Relaxed structures: NaTa0.25Sb0.75O3/BiGaO3 on NdGaO3(001)

Each layer is strained to the substrate's lattice, and an alloy is one ordered cell. In a superlattice, the layers' middles were held while the interfaces relaxed.

Bulk BiGaO3, strained in its (001) plane, started from a⁻a⁻c⁻ tilts (BiGaO3), relaxed in r2SCAN:
{"group": "Imma", "cell": {"a": 5.47, "b": 7.769, "c": 5.47}, "sites": [["Bi", "4e", 0, 0.25, 0.023], ["Ga", "4b", 0, 0, 0.5], ["O", "4e", 0, 0.25, 0.5852], ["O", "8g", 0.25, 0.0533, 0.25]]}

A superlattice of the two layers (11 Bi, 11 Ga, 13 Na, 72 O, 10 Sb and 3 Ta atoms), relaxed in r2SCAN:
120
Lattice="5.47 0 0 0 5.47 0 -0.0091 0.0382 46.3505" pbc="T T T"
O 3.887 1.235 0.403
O 4.288 3.939 0.384
O 0.425 0.151 1.921
Bi 5.415 2.448 1.936
O 2.309 2.869 1.926
Bi 2.745 5.264 1.961
O 3.89 1.19 3.554
O 4.319 3.907 3.588
Ga 2.753 2.753 3.918
Ga 5.458 5.469 3.881
O 1.145 1.603 4.204
O 1.611 4.342 4.198
Bi 2.694 0.221 5.836
O 3.201 2.625 5.843
Bi 0.032 2.959 5.815
O 5.011 5.366 5.832
O 1.111 1.607 7.435
O 1.624 4.342 7.435
Ga 2.735 2.735 7.766
Ga 0 5.47 7.766
O 3.846 1.128 8.097
O 4.359 3.863 8.097
O 0.468 0.113 9.708
Bi 5.434 2.514 9.708
O 2.267 2.848 9.708
Bi 2.771 5.249 9.708
O 3.846 1.128 11.318
O 4.359 3.863 11.318
Ga 2.735 2.735 11.649
Ga 0 5.47 11.649
O 1.111 1.607 11.98
O 1.624 4.342 11.98
Bi 2.699 0.221 13.591
O 3.203 2.622 13.591
Bi 0.036 2.956 13.591
O 5.002 5.357 13.591
O 1.085 1.618 15.211
O 1.615 4.345 15.198
Ga 2.741 2.745 15.53
Ga 5.456 5.455 15.517
O 3.806 1.101 15.84
O 4.333 3.877 15.853
O 0.459 0.126 17.446
Bi 2.77 5.272 17.447
Bi 0.012 2.466 17.473
O 2.294 2.828 17.457
O 3.885 1.146 19.017
O 4.372 3.819 19.213
Ga 0.001 0.02 19.422
Ga 2.728 2.703 19.415
O 1.071 1.627 19.599
O 1.517 4.255 19.755
Bi 0.068 3.008 21.062
Na 2.721 0.157 21.206
O 3.151 2.582 21.371
O 5.086 5.409 21.382
O 1.193 1.562 23.028
O 1.585 4.291 22.962
Ta -0.004 0.021 23.3
Sb 2.762 2.735 23.3
O 3.926 1.182 23.639
O 4.328 3.898 23.594
O 0.441 0.073 25.229
Na 5.448 2.575 25.236
O 2.277 2.875 25.216
Na 2.77 5.3 25.227
O 3.878 1.154 26.781
O 4.346 3.884 26.802
Sb 2.745 2.746 27.136
Sb 0.011 5.479 27.135
O 1.14 1.612 27.463
O 1.615 4.339 27.491
O 5.055 5.404 29.043
Na 2.714 0.186 29.068
O 3.212 2.626 29.05
Na 0.045 2.917 29.058
O 1.165 1.581 30.68
O 1.569 4.313 30.673
Sb 2.731 2.75 30.97
Ta -0.004 5.485 30.97
O 3.894 1.186 31.267
O 4.297 3.918 31.26
O 0.408 0.097 32.899
Na 5.425 2.584 32.889
O 2.263 2.87 32.896
Na 2.755 5.315 32.885
O 3.858 1.158 34.468
O 4.336 3.89 34.483
Sb 2.73 2.756 34.815
Sb -0.005 5.491 34.815
O 1.125 1.621 35.147
O 1.602 4.353 35.162
Na 2.705 0.196 36.745
O 3.198 2.642 36.734
Na 0.036 2.927 36.741
O 5.052 5.414 36.731
O 1.161 1.586 38.365
O 1.562 4.321 38.357
Sb 2.725 2.757 38.652
Ta -0.007 5.491 38.668
O 4.288 3.927 38.949
O 3.891 1.197 38.956
O 0.4 0.1 40.597
Na 5.412 2.58 40.569
O 2.239 2.874 40.567
Na 2.75 5.32 40.566
O 3.853 1.165 42.137
O 4.323 3.89 42.147
Sb 2.723 2.756 42.468
Sb 5.455 5.49 42.529
O 1.134 1.615 42.844
O 1.598 4.337 42.852
Na 2.721 0.207 44.37
O 3.206 2.616 44.396
Na 0.009 2.96 44.376
O 5.001 5.368 44.412
O 1.037 1.773 46.134
O 1.709 4.505 46.129
Ga 0.032 5.505 46.22
Sb 2.696 2.811 46.259
